Relaxed structures: P21/m TaSe3(001) on Pna21 BiInO3(010)

3 cells of TaSe3(001) on 2 of BiInO3(010), with [1-10] along [10-1]; the film is strained by −1.4% and −3.2% in the plane and +2.8% along its normal. The learned potential PET-MAD placed the film on the substrate, for up to three pairs of terminations. DFT then relaxed up to 6 Å on each side of the interface, with the rest of the substrate held and the rest of the film rigid, and the same atoms of each slab alone.

The interface (28 Bi, 28 In, 84 O, 72 Se and 24 Ta atoms), relaxed in r2SCAN+rVV10:
236
Lattice="5.9716 8.3225 0 -5.9716 8.3225 0 0 0 53.76" pbc="T T F"
O -1.451 7.03 6.991
O 4.521 7.03 6.991
O -1.735 10.261 7.135
O 4.237 10.261 7.135
O -0.199 4.326 7.51
O -0.199 12.649 7.51
Bi -2.385 3.946 7.695
Bi -2.909 8.303 7.661
Bi 3.062 8.303 7.661
Bi -2.385 12.268 7.695
In 0.108 2.243 8.106
In 0.149 6.371 8.054
In 0.108 10.566 8.106
In 0.149 14.693 8.054
O -3.809 6.227 8.65
O 2.163 6.227 8.65
O -5.506 8.568 8.69
O 0.465 8.568 8.69
O 1.917 2.888 8.914
O 1.917 11.211 8.914
O -1.349 3.124 9.582
O -1.349 11.447 9.582
O -2.57 8.584 9.839
O 3.402 8.584 9.839
O -0.851 6.324 9.963
O -0.851 14.647 9.963
In -2.935 6.462 10.592
In 3.037 6.462 10.592
Bi 0.399 4.254 10.712
Bi -0.296 8.348 10.733
Bi 5.676 8.348 10.733
In -2.987 10.578 10.652
In 2.985 10.578 10.652
Bi 0.399 12.577 10.712
O 2.676 4.474 11.35
O 2.676 12.796 11.35
O 0.992 2.202 11.557
O 0.992 10.524 11.557
O -4.675 7.114 11.753
O 1.297 7.114 11.753
O -1.757 7.118 12.372
O 4.215 7.118 12.372
O -2.005 10.543 12.569
O 3.966 10.543 12.569
O -0.278 4.45 12.823
O -0.278 12.773 12.823
In -0.001 2.306 13.468
Bi -2.635 4.175 13.459
In 0.001 6.467 13.464
Bi -3.336 8.336 13.473
Bi 2.635 8.336 13.473
In -0.001 10.628 13.468
Bi -2.635 12.497 13.459
In 0.001 14.79 13.464
O -5.694 8.611 14.109
O 0.278 8.611 14.109
O -3.966 6.381 14.363
O 2.005 6.381 14.363
O 1.757 2.957 14.56
O 1.757 11.279 14.56
O -1.229 2.957 15.181
O -1.229 11.279 15.181
O -0.981 6.381 15.378
O -0.981 14.704 15.378
O -2.708 8.611 15.632
O 3.264 8.611 15.632
Bi 0.35 4.175 16.282
In -2.985 6.467 16.277
In 2.987 6.467 16.277
Bi -0.351 8.336 16.268
Bi 5.621 8.336 16.268
In -2.987 10.628 16.273
In 2.985 10.628 16.273
Bi 0.35 12.497 16.282
O 2.708 4.45 16.918
O 2.708 12.773 16.918
O 0.981 2.22 17.172
O 0.981 10.543 17.172
O -4.743 7.118 17.369
O 1.229 7.118 17.369
O -1.757 7.118 17.99
O 4.215 7.118 17.99
O -2.005 10.543 18.187
O 3.966 10.543 18.187
O -0.278 4.45 18.441
O -0.278 12.773 18.441
In -0.001 2.306 19.086
Bi -2.635 4.175 19.077
In 0.001 6.467 19.082
Bi -3.336 8.336 19.091
Bi 2.635 8.336 19.091
In -0.001 10.628 19.086
Bi -2.635 12.497 19.077
In 0.001 14.79 19.082
O -5.694 8.611 19.727
O 0.278 8.611 19.727
O -3.966 6.381 19.982
O 2.005 6.381 19.982
O 1.757 2.957 20.178
O 1.757 11.279 20.178
O -1.241 3.003 20.768
O -1.276 11.264 20.806
O -1.046 14.593 20.939
O -1.006 6.412 21.016
O 3.373 8.575 21.212
O -2.785 8.602 21.277
Bi 0.306 4.151 21.843
Bi -0.373 8.438 21.814
In 2.999 10.576 21.846
In 2.987 6.428 21.884
In -2.994 6.491 21.946
Bi 5.669 8.17 21.925
In -3.02 10.64 21.916
Bi 0.343 12.606 21.924
O 0.898 2.238 22.614
O 2.761 12.708 22.559
O 2.708 4.446 22.722
O 1.026 10.432 22.672
O 1.016 14.851 22.764
O 1.256 7.216 22.891
O 4.219 7.056 23.617
O -1.933 10.207 23.72
O -2.058 6.973 23.839
O 3.998 10.482 23.767
O -0.383 4.405 24.066
O -0.309 12.664 24.066
In 0.019 10.547 24.506
In 0.068 2.165 24.582
Bi -2.649 4.103 24.612
In -0.135 6.475 24.556
O -5.047 8.5 24.62
Bi 2.462 8.166 24.675
In 0.156 14.77 24.735
Bi 3.127 4.391 24.853
O 0.207 8.516 25.099
Bi -2.991 8.812 25.108
O 1.835 6.155 25.3
O -4.009 10.98 25.319
O 1.706 11.061 25.624
O -4.148 5.871 26.12
Se 4.328 9.636 26.679
Se -0.78 14.809 27.262
Se 1.587 11.434 27.515
Se -1.551 5.562 27.799
Se -3.602 8.353 28.018
Ta 1.735 14.146 28.003
Se 0.547 2.851 28.057
Se 1.73 5.825 28.32
Se -0.297 8.561 28.288
Se -2.209 11.358 28.303
Ta -0.116 0.355 28.582
Ta -1.996 3.104 28.559
Ta -0.057 6.658 30.027
Ta -2.015 9.402 30.049
Se 2.016 12.316 29.982
Ta 1.992 3.877 30.052
Se 3.981 9.429 30.133
Se 0.127 14.965 30.119
Se -0.567 4.175 30.704
Se 2.497 6.361 30.667
Se -2.56 6.936 30.716
Se 0.51 9.128 30.69
Se -4.555 9.718 30.728
Se -1.452 11.899 30.713
Se 1.837 3.782 32.775
Se -0.153 6.556 32.775
Se -2.144 9.33 32.775
Se 4.731 9.915 32.873
Se 2.741 12.689 32.873
Se 0.75 15.463 32.873
Se 3.156 6.78 33.246
Se 1.165 9.554 33.246
Se -0.825 12.329 33.246
Ta -0.669 4.086 33.465
Ta -2.66 6.86 33.465
Ta -4.65 9.634 33.465
Ta 3.365 4.828 34.958
Ta 1.375 7.602 34.958
Ta -0.616 10.376 34.958
Se -0.464 2.077 35.187
Se -2.455 4.851 35.187
Se -4.445 7.625 35.187
Se 0.796 5.102 35.53
Se -1.195 7.877 35.53
Se -3.185 10.651 35.53
Se 3.71 7.171 36.085
Se 1.719 9.945 36.085
Se -0.271 12.719 36.085
Se 3.063 4.595 37.768
Se 1.072 7.369 37.768
Se -0.918 10.144 37.768
Se 3.978 9.44 38.325
Se 1.987 12.214 38.325
Se -0.003 14.988 38.325
Se -0.726 4.142 38.664
Se -2.717 6.916 38.664
Se -4.707 9.69 38.664
Ta 3.403 6.933 38.902
Ta 1.413 9.707 38.902
Ta -0.578 12.481 38.902
Ta -0.531 2.13 40.384
Ta -2.521 4.904 40.384
Ta -4.512 7.678 40.384
Se 1.614 7.758 40.618
Se -0.376 10.532 40.618
Se -2.367 13.307 40.618
Se 0.039 4.619 40.968
Se -1.951 7.393 40.968
Se -3.942 10.167 40.968
Se 4.925 7.989 41.077
Se 2.934 10.763 41.077
Se 0.944 13.537 41.077
Se -0.589 2.084 43.14
Se -2.58 4.858 43.14
Se -4.57 7.632 43.14
Se 2.303 8.21 43.283
Se 0.313 10.984 43.283
Se -1.678 13.758 43.283
Se 0.774 5.131 43.555
Se -1.216 7.905 43.555
Se -3.207 10.679 43.555
Ta 4.865 7.937 43.834
Ta 2.875 10.712 43.834
Ta 0.884 13.486 43.834
Ta 0.964 3.17 45.244
Ta -1.027 5.945 45.244
Ta -3.017 8.719 45.244
Se 3.075 8.749 45.56
Se 1.085 11.524 45.56
Se -0.906 14.298 45.56
Se 0.392 0.669 45.892
Se -1.598 3.444 45.892
Se -3.589 6.218 45.892
Se 0.936 5.252 46.736
Se -1.055 8.026 46.736
Se -3.045 10.8 46.736

The strained slab of P21/m TaSe3(001) alone (72 Se and 24 Ta atoms), relaxed in r2SCAN+rVV10:
96
Lattice="5.9716 8.3225 0 -5.9716 8.3225 0 0 0 33.6" pbc="T T F"
Se 3.911 9.338 7.002
Se 1.921 12.112 7.002
Se -0.07 14.886 7.002
Se 0.458 2.811 7.841
Se -1.532 5.586 7.841
Se -3.523 8.36 7.841
Se 1.726 5.809 8.157
Se -0.265 8.583 8.157
Se -2.255 11.357 8.157
Ta -0.099 0.317 8.485
Ta -2.089 3.092 8.485
Ta -4.08 5.866 8.485
Ta 1.964 3.873 9.882
Ta -0.026 6.647 9.882
Ta -2.017 9.421 9.882
Se 4.058 9.449 10.175
Se 2.067 12.224 10.175
Se 0.077 14.998 10.175
Se 2.51 6.357 10.491
Se 0.52 9.131 10.491
Se -1.471 11.905 10.491
Se -0.557 4.172 10.591
Se -2.547 6.946 10.591
Se -4.538 9.72 10.591
Se 1.865 3.798 12.65
Se -0.126 6.573 12.65
Se -2.116 9.347 12.65
Se 4.759 9.931 12.747
Se 2.769 12.705 12.747
Se 0.778 15.48 12.747
Se 3.184 6.797 13.12
Se 1.193 9.571 13.12
Se -0.798 12.345 13.12
Ta -0.642 4.102 13.339
Ta -2.632 6.876 13.339
Ta -4.623 9.651 13.339
Ta 3.393 4.845 14.832
Ta 1.402 7.619 14.832
Ta -0.588 10.393 14.832
Se -0.437 2.094 15.062
Se -2.427 4.868 15.062
Se -4.418 7.642 15.062
Se 0.824 5.119 15.404
Se -1.167 7.893 15.404
Se -3.158 10.667 15.404
Se 3.738 7.187 15.96
Se 1.747 9.961 15.96
Se -0.243 12.736 15.96
Se 3.09 4.612 17.642
Se 1.1 7.386 17.642
Se -0.891 10.16 17.642
Se 4.006 9.457 18.199
Se 2.015 12.231 18.199
Se 0.025 15.005 18.199
Se -0.699 4.158 18.538
Se -2.689 6.933 18.538
Se -4.68 9.707 18.538
Ta 3.431 6.949 18.776
Ta 1.441 9.724 18.776
Ta -0.55 12.498 18.776
Ta -0.503 2.147 20.259
Ta -2.493 4.921 20.259
Ta -4.484 7.695 20.259
Se 1.642 7.775 20.492
Se -0.349 10.549 20.492
Se -2.339 13.323 20.492
Se 0.067 4.635 20.843
Se -1.924 7.409 20.843
Se -3.914 10.184 20.843
Se 4.953 8.005 20.951
Se 2.962 10.78 20.951
Se 0.972 13.554 20.951
Se -0.561 2.1 23.014
Se -2.552 4.874 23.014
Se -4.542 7.648 23.014
Se 2.331 8.226 23.157
Se 0.34 11 23.157
Se -1.65 13.775 23.157
Se 0.802 5.148 23.43
Se -1.188 7.922 23.43
Se -3.179 10.696 23.43
Ta 4.893 7.954 23.709
Ta 2.902 10.728 23.709
Ta 0.912 13.502 23.709
Ta 0.992 3.187 25.119
Ta -0.999 5.961 25.119
Ta -2.99 8.735 25.119
Se 3.103 8.766 25.434
Se 1.112 11.54 25.434
Se -0.878 14.314 25.434
Se 0.42 0.686 25.767
Se -1.571 3.46 25.767
Se -3.561 6.234 25.767
Se 0.963 5.269 26.611
Se -1.027 8.043 26.611
Se -3.018 10.817 26.611
